Relaxed structures from a DFT study of these cases:
- the reaction Sn(acac)* + Hacac(g) → Sn(acac)2* + H* (on O) at a top Sn atom (originally bonded to 5 O) on bare rutile SnO2(110)
- a top Sn atom (originally bonded to 5 O) carrying 1 acac (the surface has 1 H on its O atoms) on bare rutile SnO2(110)
- a top Sn atom (originally bonded to 5 O) carrying 2 acac (the surface has 2 H on its O atoms) on bare rutile SnO2(110)

They can include metastable forms and reference structures, such as a clean host or a free molecule. Learned potentials proposed many of the starting structures, and made any amorphous part.

A slab (C10H16O100Sn48), relaxed in r2SCAN+rVV10 with the first 72 atoms held:
174
Lattice="11.7086 0 0 4.0184 10.9974 0 0 0 32.5" pbc="T T F"
O 7.163 0.916 6
O 9.784 2.749 6
O 12.405 4.582 6
O 3.318 6.415 6
O 5.939 8.248 6
O 8.56 10.081 6
Sn 5.852 0 7.164
Sn 8.473 1.833 7.164
Sn 11.095 3.666 7.164
Sn 13.716 5.498 7.164
Sn 4.628 7.331 7.164
Sn 7.25 9.164 7.164
O 9.682 0.104 7.285
O 4.644 1.728 7.286
O 12.303 1.937 7.285
O 7.265 3.561 7.286
O 3.216 3.77 7.285
O 9.886 5.394 7.286
O 5.837 5.603 7.285
O 12.507 7.226 7.286
O 8.458 7.436 7.285
O 3.42 9.059 7.286
O 11.079 9.269 7.285
O 6.041 10.892 7.286
Sn 11.706 0 7.57
Sn 2.619 1.833 7.57
Sn 5.24 3.666 7.57
Sn 7.861 5.498 7.57
Sn 10.482 7.331 7.57
Sn 13.104 9.164 7.57
O 7.163 0.916 8.616
O 9.784 2.749 8.616
O 12.405 4.582 8.616
O 3.318 6.415 8.616
O 5.939 8.248 8.616
O 8.56 10.08 8.616
O 11.706 0 9.556
O 2.619 1.833 9.556
O 5.24 3.666 9.556
O 7.861 5.499 9.556
O 10.482 7.332 9.556
O 13.103 9.165 9.556
Sn 7.163 0.916 10.634
Sn 9.784 2.749 10.634
Sn 12.405 4.582 10.634
Sn 3.317 6.415 10.634
Sn 5.939 8.248 10.634
Sn 8.56 10.081 10.634
O 9.226 0.756 10.745
O 5.099 1.077 10.744
O 11.847 2.589 10.745
O 7.72 2.91 10.744
O 2.76 4.421 10.745
O 10.341 4.743 10.744
O 5.381 6.254 10.745
O 12.962 6.576 10.744
O 8.002 8.087 10.745
O 3.875 8.409 10.744
O 10.623 9.92 10.745
O 6.496 10.242 10.744
Sn 1.308 0.916 10.898
Sn 3.929 2.749 10.898
Sn 6.551 4.582 10.898
Sn 9.172 6.415 10.898
Sn 11.793 8.248 10.898
Sn 14.414 10.081 10.898
O 11.706 0 12.166
O 2.619 1.833 12.166
O 5.24 3.666 12.166
O 7.861 5.498 12.166
O 10.482 7.331 12.166
O 13.104 9.164 12.166
O 7.178 0.934 12.722
O 9.794 2.74 12.739
O 12.417 4.558 12.743
O 3.321 6.399 12.731
O 5.923 8.24 12.717
O 8.559 10.084 12.71
Sn 5.862 0.006 13.97
Sn 8.493 1.841 14.035
Sn 11.083 3.655 14.03
Sn 2.015 5.502 14.022
Sn 4.615 7.32 14.018
Sn 7.243 9.161 13.969
O 9.644 0.153 14.144
O 4.683 1.674 14.133
O 7.31 3.507 14.132
O 9.929 5.346 14.139
O 5.801 5.654 14.141
O 12.538 7.169 14.139
O 8.411 7.492 14.124
O 3.455 9.001 14.129
O 11.046 9.333 14.125
O 6.076 10.836 14.133
Sn 2.627 1.819 14.247
O 12.283 1.998 14.19
Sn 5.246 3.667 14.222
O 3.165 3.81 14.187
Sn 7.868 5.495 14.241
Sn 10.469 7.353 14.227
Sn 15.719 10.994 14.23
Sn 13.107 9.156 14.254
O 7.156 0.915 15.32
O 5.939 8.256 15.31
O 8.566 10.077 15.304
O 9.806 2.738 15.405
O 12.363 4.637 15.379
O 3.313 6.406 15.378
H 11.859 5.326 15.852
O 5.282 3.646 16.23
O 10.484 7.339 16.235
O 15.713 10.964 16.24
O 2.686 1.722 16.287
O 7.879 5.489 16.252
O 13.108 9.139 16.272
Sn 7.203 0.916 17.3
Sn 5.923 8.218 17.288
Sn 8.594 10.036 17.286
Sn 3.27 6.343 17.422
Sn 9.872 2.778 17.469
O 2.673 4.351 17.506
O 10.513 4.746 17.486
O 12.918 6.423 17.547
O 7.95 8.106 17.548
O 9.218 0.792 17.591
Sn 1.28 0.854 17.601
O 5.149 1.006 17.592
Sn 3.98 2.758 17.593
O 7.772 2.847 17.573
O 5.359 6.276 17.554
O 3.914 8.329 17.574
O 10.619 9.976 17.564
O 6.555 10.167 17.585
O 11.948 2.643 17.651
Sn 6.577 4.572 17.673
Sn 9.203 6.38 17.671
Sn 11.811 8.202 17.701
Sn 14.408 10.044 17.726
Sn 12.452 4.541 18.343
O 10.354 7.489 18.846
O 2.751 1.63 18.883
O 5.24 3.651 18.854
O 7.891 5.464 18.872
O 13.104 9.121 18.901
O 4.069 10.945 18.864
H 2.314 2.243 19.524
O 10.181 3.076 19.534
O 2.947 6.056 19.489
O 11.75 5.503 20.029
O 1.683 3.594 20.071
H 7.429 3.103 20.232
H 5.607 6.27 20.321
C 9.492 3.495 20.53
C 3.551 5.883 20.588
H 4.611 7.723 20.551
H 8.384 1.691 20.722
C 8.24 2.761 20.884
C 4.767 6.694 20.885
C 10.919 5.511 20.997
C 2.202 3.889 21.221
C 9.906 4.588 21.291
H 10.755 7.575 21.27
C 3.065 4.937 21.51
H 7.938 2.946 21.914
H 5.025 6.677 21.941
C 11.071 6.717 21.871
H 2.145 1.894 21.961
H 12.126 6.862 22.107
H 9.3 4.827 22.154
C 1.862 2.897 22.291
H 12.485 2.888 22.418
H 3.495 4.947 22.502
H 10.479 6.656 22.781
H 2.345 3.119 23.239

A slab (C10H16O100Sn48), relaxed in r2SCAN+rVV10 with the first 72 atoms held:
174
Lattice="11.7086 0 0 4.0184 10.9974 0 0 0 32.5" pbc="T T F"
O 7.163 0.916 6
O 9.784 2.749 6
O 12.405 4.582 6
O 3.318 6.415 6
O 5.939 8.248 6
O 8.56 10.081 6
Sn 5.852 0 7.164
Sn 8.473 1.833 7.164
Sn 11.095 3.666 7.164
Sn 13.716 5.498 7.164
Sn 4.628 7.331 7.164
Sn 7.25 9.164 7.164
O 9.682 0.104 7.285
O 4.644 1.728 7.286
O 12.303 1.937 7.285
O 7.265 3.561 7.286
O 3.216 3.77 7.285
O 9.886 5.394 7.286
O 5.837 5.603 7.285
O 12.507 7.226 7.286
O 8.458 7.436 7.285
O 3.42 9.059 7.286
O 11.079 9.269 7.285
O 6.041 10.892 7.286
Sn 11.706 0 7.57
Sn 2.619 1.833 7.57
Sn 5.24 3.666 7.57
Sn 7.861 5.498 7.57
Sn 10.482 7.331 7.57
Sn 13.104 9.164 7.57
O 7.163 0.916 8.616
O 9.784 2.749 8.616
O 12.405 4.582 8.616
O 3.318 6.415 8.616
O 5.939 8.248 8.616
O 8.56 10.08 8.616
O 11.706 0 9.556
O 2.619 1.833 9.556
O 5.24 3.666 9.556
O 7.861 5.499 9.556
O 10.482 7.332 9.556
O 13.103 9.165 9.556
Sn 7.163 0.916 10.634
Sn 9.784 2.749 10.634
Sn 12.405 4.582 10.634
Sn 3.317 6.415 10.634
Sn 5.939 8.248 10.634
Sn 8.56 10.081 10.634
O 9.226 0.756 10.745
O 5.099 1.077 10.744
O 11.847 2.589 10.745
O 7.72 2.91 10.744
O 2.76 4.421 10.745
O 10.341 4.743 10.744
O 5.381 6.254 10.745
O 12.962 6.576 10.744
O 8.002 8.087 10.745
O 3.875 8.409 10.744
O 10.623 9.92 10.745
O 6.496 10.242 10.744
Sn 1.308 0.916 10.898
Sn 3.929 2.749 10.898
Sn 6.551 4.582 10.898
Sn 9.172 6.415 10.898
Sn 11.793 8.248 10.898
Sn 14.414 10.081 10.898
O 11.706 0 12.166
O 2.619 1.833 12.166
O 5.24 3.666 12.166
O 7.861 5.498 12.166
O 10.482 7.331 12.166
O 13.104 9.164 12.166
O 7.191 0.916 12.72
O 9.796 2.736 12.734
O 12.423 4.556 12.744
O 3.314 6.414 12.737
O 5.92 8.237 12.719
O 8.558 10.081 12.712
Sn 5.86 0.003 13.974
Sn 8.493 1.839 14.027
Sn 11.086 3.655 14.023
Sn 2.019 5.503 14.034
Sn 4.614 7.315 14.026
Sn 7.243 9.158 13.972
O 4.695 1.674 14.099
O 7.309 3.504 14.132
O 9.928 5.343 14.132
O 5.8 5.651 14.148
O 12.536 7.167 14.127
O 8.411 7.49 14.127
O 11.042 9.328 14.123
O 6.07 10.831 14.132
O 9.659 0.151 14.179
Sn 2.636 1.825 14.225
O 12.277 1.99 14.197
Sn 5.243 3.663 14.24
O 3.17 3.82 14.161
Sn 7.866 5.492 14.237
Sn 10.468 7.347 14.23
O 3.46 9.009 14.159
Sn 13.103 9.151 14.23
Sn 4.021 10.994 14.251
O 7.171 0.904 15.312
O 5.937 8.252 15.309
O 8.555 10.082 15.313
O 9.803 2.742 15.39
O 12.359 4.637 15.382
O 3.307 6.42 15.4
H 11.856 5.323 15.861
O 2.726 1.741 16.22
O 7.881 5.487 16.247
O 10.495 7.312 16.238
O 13.092 9.109 16.242
O 5.265 3.631 16.25
O 4.05 10.961 16.316
Sn 7.219 0.891 17.291
Sn 5.936 8.194 17.283
Sn 8.574 10.063 17.302
Sn 9.864 2.793 17.444
O 2.673 4.351 17.516
O 10.515 4.741 17.508
Sn 3.261 6.335 17.461
O 7.961 8.117 17.54
O 10.621 9.953 17.541
O 9.249 0.776 17.573
Sn 1.398 0.937 17.593
O 5.192 1.001 17.586
O 11.921 2.617 17.62
O 7.784 2.827 17.554
O 5.35 6.273 17.551
O 12.909 6.425 17.572
O 3.925 8.355 17.613
Sn 14.379 10.011 17.608
O 6.51 10.141 17.598
Sn 3.969 2.735 17.689
Sn 6.576 4.555 17.652
Sn 9.202 6.379 17.675
Sn 11.795 8.189 17.716
Sn 12.464 4.515 18.359
O 2.781 1.61 18.833
O 5.285 3.652 18.874
O 7.884 5.457 18.857
O 10.334 7.5 18.857
O 13.116 9.156 18.867
O 4.042 10.979 18.926
H 11.319 0.619 19.525
O 10.159 2.939 19.532
O 2.939 6.047 19.522
O 11.656 5.493 20.013
O 1.469 3.535 20.058
H 7.389 3.014 20.224
H 5.708 6.049 20.246
C 9.458 3.391 20.519
C 3.641 5.66 20.523
H 4.731 7.484 20.629
H 8.332 1.589 20.699
C 8.202 2.66 20.87
C 4.88 6.426 20.857
C 2.283 3.602 21.033
C 10.844 5.452 20.985
C 9.848 4.495 21.264
C 3.261 4.571 21.304
H 10.555 7.493 21.33
H 2.472 1.544 21.381
H 7.902 2.836 21.901
H 5.159 6.308 21.902
C 10.955 6.641 21.889
C 2.171 2.425 21.956
H 9.231 4.721 22.123
H 12.007 6.853 22.081
H 1.127 2.29 22.242
H 3.87 4.379 22.177
H 2.792 2.521 22.844
H 10.41 6.518 22.823

A slab (C10H16O100Sn48), relaxed in r2SCAN+rVV10 with the first 72 atoms held:
174
Lattice="11.7086 0 0 4.0184 10.9974 0 0 0 32.5" pbc="T T F"
O 7.163 0.916 6
O 9.784 2.749 6
O 12.405 4.582 6
O 3.318 6.415 6
O 5.939 8.248 6
O 8.56 10.081 6
Sn 5.852 0 7.164
Sn 8.473 1.833 7.164
Sn 11.095 3.666 7.164
Sn 13.716 5.498 7.164
Sn 4.628 7.331 7.164
Sn 7.25 9.164 7.164
O 9.682 0.104 7.285
O 4.644 1.728 7.286
O 12.303 1.937 7.285
O 7.265 3.561 7.286
O 3.216 3.77 7.285
O 9.886 5.394 7.286
O 5.837 5.603 7.285
O 12.507 7.226 7.286
O 8.458 7.436 7.285
O 3.42 9.059 7.286
O 11.079 9.269 7.285
O 6.041 10.892 7.286
Sn 11.706 0 7.57
Sn 2.619 1.833 7.57
Sn 5.24 3.666 7.57
Sn 7.861 5.498 7.57
Sn 10.482 7.331 7.57
Sn 13.104 9.164 7.57
O 7.163 0.916 8.616
O 9.784 2.749 8.616
O 12.405 4.582 8.616
O 3.318 6.415 8.616
O 5.939 8.248 8.616
O 8.56 10.08 8.616
O 11.706 0 9.556
O 2.619 1.833 9.556
O 5.24 3.666 9.556
O 7.861 5.499 9.556
O 10.482 7.332 9.556
O 13.103 9.165 9.556
Sn 7.163 0.916 10.634
Sn 9.784 2.749 10.634
Sn 12.405 4.582 10.634
Sn 3.317 6.415 10.634
Sn 5.939 8.248 10.634
Sn 8.56 10.081 10.634
O 9.226 0.756 10.745
O 5.099 1.077 10.744
O 11.847 2.589 10.745
O 7.72 2.91 10.744
O 2.76 4.421 10.745
O 10.341 4.743 10.744
O 5.381 6.254 10.745
O 12.962 6.576 10.744
O 8.002 8.087 10.745
O 3.875 8.409 10.744
O 10.623 9.92 10.745
O 6.496 10.242 10.744
Sn 1.308 0.916 10.898
Sn 3.929 2.749 10.898
Sn 6.551 4.582 10.898
Sn 9.172 6.415 10.898
Sn 11.793 8.248 10.898
Sn 14.414 10.081 10.898
O 11.706 0 12.166
O 2.619 1.833 12.166
O 5.24 3.666 12.166
O 7.861 5.498 12.166
O 10.482 7.331 12.166
O 13.104 9.164 12.166
O 7.191 0.917 12.72
O 9.796 2.736 12.734
O 12.422 4.556 12.744
O 3.313 6.414 12.737
O 5.92 8.237 12.72
O 8.558 10.081 12.712
Sn 5.86 0.003 13.973
Sn 8.493 1.84 14.027
Sn 11.086 3.655 14.023
Sn 2.019 5.504 14.034
Sn 4.613 7.315 14.026
Sn 7.243 9.158 13.971
O 4.694 1.674 14.099
O 7.309 3.504 14.132
O 9.928 5.343 14.132
O 5.799 5.651 14.147
O 12.535 7.167 14.127
O 8.411 7.49 14.126
O 11.042 9.328 14.123
O 6.07 10.831 14.133
O 9.659 0.151 14.179
Sn 2.636 1.825 14.225
O 12.277 1.99 14.196
Sn 5.243 3.663 14.24
O 3.169 3.82 14.161
Sn 7.866 5.492 14.237
Sn 10.468 7.347 14.23
O 3.46 9.009 14.16
Sn 13.103 9.151 14.23
Sn 4.021 10.995 14.251
O 7.17 0.904 15.312
O 5.938 8.252 15.309
O 8.556 10.082 15.313
O 9.804 2.742 15.39
O 12.359 4.636 15.382
O 3.306 6.42 15.4
H 11.856 5.321 15.861
O 2.725 1.743 16.22
O 7.881 5.487 16.247
O 10.494 7.313 16.238
O 13.092 9.109 16.241
O 5.264 3.632 16.25
O 4.05 10.963 16.316
Sn 7.219 0.892 17.291
Sn 5.935 8.194 17.284
Sn 8.574 10.063 17.301
Sn 9.863 2.793 17.444
O 2.672 4.352 17.518
O 10.515 4.741 17.508
Sn 3.26 6.335 17.461
O 7.96 8.117 17.541
O 10.62 9.954 17.541
O 9.249 0.776 17.571
Sn 1.398 0.937 17.593
O 5.191 1.001 17.585
O 11.92 2.617 17.626
O 7.783 2.828 17.552
O 5.349 6.273 17.551
O 12.908 6.425 17.576
O 3.925 8.355 17.61
Sn 14.379 10.012 17.607
O 6.51 10.142 17.596
Sn 3.969 2.736 17.689
Sn 6.576 4.556 17.652
Sn 9.202 6.379 17.675
Sn 11.795 8.19 17.716
Sn 12.463 4.515 18.36
O 2.781 1.61 18.833
O 5.287 3.651 18.873
O 7.884 5.456 18.857
O 10.335 7.5 18.858
O 13.115 9.157 18.867
O 4.043 10.977 18.926
H 11.32 0.615 19.527
O 10.152 2.937 19.532
O 2.94 6.05 19.522
O 11.646 5.484 20.015
O 1.474 3.541 20.061
H 7.378 3.014 20.221
H 5.715 6.048 20.251
C 9.447 3.387 20.517
C 3.646 5.665 20.521
H 4.738 7.489 20.609
H 8.319 1.585 20.686
C 8.191 2.655 20.864
C 4.884 6.434 20.851
C 2.292 3.605 21.033
C 10.835 5.444 20.988
C 9.835 4.49 21.265
C 3.272 4.573 21.302
H 10.657 7.503 21.316
H 2.436 1.542 21.371
H 7.892 2.824 21.897
H 5.158 6.329 21.9
C 10.959 6.628 21.899
C 2.18 2.429 21.957
H 9.217 4.716 22.123
H 3.884 4.38 22.171
H 12.008 6.766 22.163
H 1.142 2.323 22.279
H 2.832 2.505 22.824
H 10.348 6.542 22.795

A slab (C10H16O100Sn48), relaxed in r2SCAN+rVV10 with the first 72 atoms held:
174
Lattice="11.7086 0 0 4.0184 10.9974 0 0 0 32.5" pbc="T T F"
O 7.163 0.916 6
O 9.784 2.749 6
O 12.405 4.582 6
O 3.318 6.415 6
O 5.939 8.248 6
O 8.56 10.081 6
Sn 5.852 0 7.164
Sn 8.473 1.833 7.164
Sn 11.095 3.666 7.164
Sn 13.716 5.498 7.164
Sn 4.628 7.331 7.164
Sn 7.25 9.164 7.164
O 9.682 0.104 7.285
O 4.644 1.728 7.286
O 12.303 1.937 7.285
O 7.265 3.561 7.286
O 3.216 3.77 7.285
O 9.886 5.394 7.286
O 5.837 5.603 7.285
O 12.507 7.226 7.286
O 8.458 7.436 7.285
O 3.42 9.059 7.286
O 11.079 9.269 7.285
O 6.041 10.892 7.286
Sn 11.706 0 7.57
Sn 2.619 1.833 7.57
Sn 5.24 3.666 7.57
Sn 7.861 5.498 7.57
Sn 10.482 7.331 7.57
Sn 13.104 9.164 7.57
O 7.163 0.916 8.616
O 9.784 2.749 8.616
O 12.405 4.582 8.616
O 3.318 6.415 8.616
O 5.939 8.248 8.616
O 8.56 10.08 8.616
O 11.706 0 9.556
O 2.619 1.833 9.556
O 5.24 3.666 9.556
O 7.861 5.499 9.556
O 10.482 7.332 9.556
O 13.103 9.165 9.556
Sn 7.163 0.916 10.634
Sn 9.784 2.749 10.634
Sn 12.405 4.582 10.634
Sn 3.317 6.415 10.634
Sn 5.939 8.248 10.634
Sn 8.56 10.081 10.634
O 9.226 0.756 10.745
O 5.099 1.077 10.744
O 11.847 2.589 10.745
O 7.72 2.91 10.744
O 2.76 4.421 10.745
O 10.341 4.743 10.744
O 5.381 6.254 10.745
O 12.962 6.576 10.744
O 8.002 8.087 10.745
O 3.875 8.409 10.744
O 10.623 9.92 10.745
O 6.496 10.242 10.744
Sn 1.308 0.916 10.898
Sn 3.929 2.749 10.898
Sn 6.551 4.582 10.898
Sn 9.172 6.415 10.898
Sn 11.793 8.248 10.898
Sn 14.414 10.081 10.898
O 11.706 0 12.166
O 2.619 1.833 12.166
O 5.24 3.666 12.166
O 7.861 5.498 12.166
O 10.482 7.331 12.166
O 13.104 9.164 12.166
O 7.175 0.943 12.726
O 9.787 2.779 12.745
O 3.292 6.422 12.743
O 5.907 8.242 12.723
O 8.553 10.095 12.708
O 12.399 4.591 12.764
Sn 5.859 0.015 13.969
Sn 8.493 1.854 14.034
Sn 4.597 7.319 14.046
Sn 7.234 9.164 13.957
O 9.646 0.171 14.092
O 4.683 1.678 14.146
Sn 11.082 3.676 14.067
Sn 13.713 5.514 14.065
O 5.784 5.656 14.096
O 8.413 7.499 14.113
O 11.035 9.337 14.112
O 6.074 10.84 14.146
Sn 11.696 0.015 14.221
Sn 2.619 1.832 14.237
O 12.279 2.003 14.156
O 7.298 3.512 14.153
Sn 5.231 3.678 14.221
O 3.166 3.812 14.16
O 9.911 5.364 14.2
Sn 7.842 5.507 14.221
O 12.525 7.193 14.196
Sn 10.467 7.356 14.241
O 3.453 9.013 14.153
Sn 13.102 9.184 14.224
O 7.164 0.901 15.339
O 5.971 8.241 15.319
O 8.566 10.074 15.296
O 9.812 2.707 15.405
O 12.421 4.563 15.39
O 3.331 6.367 15.406
O 11.679 0.04 16.228
O 5.231 3.677 16.234
H 12.109 5.038 16.191
O 7.73 5.559 16.221
O 13.071 9.315 16.223
O 2.68 1.747 16.276
O 10.388 7.476 16.279
Sn 7.213 0.915 17.322
Sn 5.923 8.199 17.298
Sn 8.598 10.035 17.266
O 10.315 4.756 17.403
O 3.915 8.395 17.423
Sn 9.845 2.855 17.467
Sn 9.139 6.344 17.544
Sn 3.182 6.417 17.493
O 12.931 6.569 17.45
Sn 1.302 0.839 17.592
O 5.142 0.988 17.605
Sn 3.989 2.747 17.595
O 7.734 2.868 17.564
O 5.297 6.285 17.585
O 7.983 8.117 17.634
Sn 11.887 8.248 17.587
O 10.606 9.954 17.646
O 6.575 10.166 17.594
O 9.226 0.852 17.675
Sn 6.516 4.583 17.691
Sn 14.426 10.084 17.682
O 11.886 2.604 17.758
O 2.712 4.397 17.824
O 7.813 5.562 18.843
O 4.119 10.874 18.849
O 2.56 1.929 18.873
O 5.285 3.554 18.872
O 10.499 7.308 18.894
O 13.083 9.216 18.862
Sn 1.357 3.585 19.148
H 11.027 6.62 19.334
O 3.227 6.593 19.601
O 11.565 4.816 19.992
H 6.142 7.221 19.976
H 4.86 8.509 19.973
C 9.965 3.049 20.125
H 8.931 2.874 20.41
C 10.42 4.384 20.353
C 4.186 6.52 20.433
H 9.566 0.356 20.528
O 12.134 2.2 20.532
C 5.231 7.604 20.46
C 10.887 2.031 20.55
H 8.638 5.475 20.601
O 2.354 4.317 20.757
H 4.208 2.337 21.102
C 10.339 0.789 21.168
C 9.575 5.31 21.15
H 11.134 0.064 21.307
C 3.527 4.307 21.288
C 4.337 5.436 21.309
H 10.081 6.256 21.326
H 5.515 7.848 21.485
C 3.971 3.029 21.916
H 5.232 5.406 21.916
H 9.873 1.041 22.126
H 9.334 4.829 22.101
H 3.156 2.59 22.492
H 4.857 3.158 22.535
